Relaxed surfaces of VMo9As8 (P4/m)

Miller indices refer to the conventional cell with roughly a = 9.5 Å, c = 3.3 Å. A slab's termination, or an adsorbate's site, needn't be the most stable one. Unless it was free, the lattice is the bulk crystal's, which may come from another functional.

A (110) slab (16 As, 18 Mo and 2 V atoms), relaxed in PBEsol:
36
Lattice="3.2435 0 0 0 13.4816 0 0 0 25.9891" pbc="T T F"
As 1.622 1.482 7.225
As 0 8.245 7.243
Mo 1.622 6.332 7.709
Mo 0 13.016 7.665
As 0 4.421 7.98
As 1.622 11.106 7.954
Mo 0 2.218 9.126
Mo 1.622 8.924 9.145
Mo 1.622 0.063 9.598
V 0 6.784 9.597
Mo 1.622 4.585 10.086
Mo 0 11.308 10.103
As 1.622 2.339 11.177
As 0 9.058 11.153
Mo 1.622 7.252 11.821
Mo 0 0.519 11.861
As 0 5.218 11.876
As 1.622 11.937 11.91
As 0 1.523 14.113
Mo 0 6.221 14.128
As 1.622 8.286 14.079
Mo 1.622 12.971 14.168
As 1.622 4.402 14.812
As 0 11.164 14.836
Mo 1.622 2.156 15.903
Mo 0 8.915 15.887
Mo 1.622 6.678 16.391
V 0 13.438 16.392
Mo 1.622 11.299 16.844
Mo 0 4.523 16.863
As 0 2.319 18.009
As 1.622 9.116 18.035
Mo 1.622 0.409 18.28
Mo 0 7.206 18.324
As 0 11.978 18.746
As 1.622 5.258 18.765

A (210) slab (24 As, 27 Mo and 3 V atoms), relaxed in PBEsol with the first 32 atoms held:
54
Lattice="3.2435 0 0 0 21.3164 0 0 0 29.6756" pbc="T T F"
As 1.622 8.932 11.587
Mo 0 10.835 11.553
V 0 4.263 11.66
As 1.622 20.91 11.732
Mo 0 19.007 11.766
Mo 1.622 6.463 11.857
As 1.622 12.862 12.066
As 0 2.079 13.353
Mo 0 8.42 13.614
As 0 15.36 13.739
Mo 1.622 17.25 13.723
As 0 5.956 13.843
Mo 1.622 10.658 13.791
Mo 1.622 4.066 13.859
Mo 0 12.896 13.968
As 0 19.237 14.23
As 1.622 8.454 15.517
Mo 1.622 14.854 15.726
Mo 0 2.309 15.817
As 1.622 0.406 15.85
V 0 17.053 15.923
Mo 0 10.481 16.029
As 1.622 12.384 15.995
Mo 1.622 19.253 16.12
As 1.622 4.336 16.329
As 0 14.869 17.616
Mo 0 21.21 17.877
As 0 6.833 18.002
Mo 1.622 8.724 17.987
Mo 1.622 2.132 18.054
Mo 1.622 16.856 18.122
As 0 18.746 18.107
As 1.622 17.045 7.142
Mo 0 19.081 7.593
As 1.622 21.197 7.696
Mo 0 17.157 9.183
As 0 2.575 9.361
Mo 1.622 19.286 9.584
Mo 0 0.134 9.712
Mo 1.622 4.459 9.713
As 0 6.435 9.866
As 1.622 17.014 11.192
Mo 1.622 2.061 11.433
Mo 0 4.372 18.255
As 0 10.688 18.557
As 1.622 0.008 19.869
Mo 1.622 6.338 19.989
Mo 0 2.015 20.065
V 0 8.446 20.089
As 1.622 3.895 20.396
Mo 1.622 10.503 20.561
As 0 6.566 21.971
Mo 1.622 8.641 22.055
As 0 10.655 22.61

A (120) slab (24 As, 27 Mo and 3 V atoms), relaxed in PBEsol with the first 32 atoms held:
54
Lattice="3.2435 0 0 0 21.3164 0 0 0 30.6062" pbc="T T F"
As 0 4.994 11.553
Mo 1.622 18.215 11.833
Mo 1.622 10.658 12.087
Mo 1.622 3.101 12.34
As 0 16.322 12.62
As 1.622 13.361 12.815
Mo 1.622 6.141 13.056
Mo 0 8.761 13.288
As 0 1.598 13.487
As 1.622 19.913 13.647
Mo 0 11.859 13.983
V 0 4.263 14.218
Mo 0 17.984 14.453
As 1.622 9.93 14.79
As 0 6.928 14.949
Mo 0 21.081 15.149
Mo 1.622 2.385 15.38
As 1.622 16.482 15.622
As 0 13.521 15.817
Mo 1.622 5.425 16.096
Mo 1.622 19.185 16.35
Mo 1.622 11.628 16.604
As 0 3.532 16.883
As 1.622 0.571 17.078
Mo 1.622 14.668 17.319
Mo 0 17.288 17.551
As 0 10.125 17.75
As 1.622 7.123 17.91
Mo 0 20.386 18.247
V 0 12.79 18.481
Mo 0 5.194 18.716
As 1.622 18.457 19.053
As 0 17.73 6.819
Mo 1.622 16.17 8.156
Mo 1.622 18.49 8.758
As 0 14.426 9.178
As 1.622 11.291 9.366
V 0 17.023 10.073
Mo 0 9.567 10.4
As 0 19.673 10.471
Mo 0 12.582 10.907
Mo 1.622 15.127 11.081
As 1.622 7.878 11.288
As 0 15.501 19.274
Mo 0 8.357 19.459
Mo 1.622 10.869 19.629
As 1.622 3.725 20.114
Mo 1.622 13.791 20.149
Mo 1.622 6.401 20.52
As 0 12.116 21.202
As 1.622 9.061 21.393
Mo 0 4.915 21.86
Mo 0 7.349 22.457
As 1.622 5.775 23.755
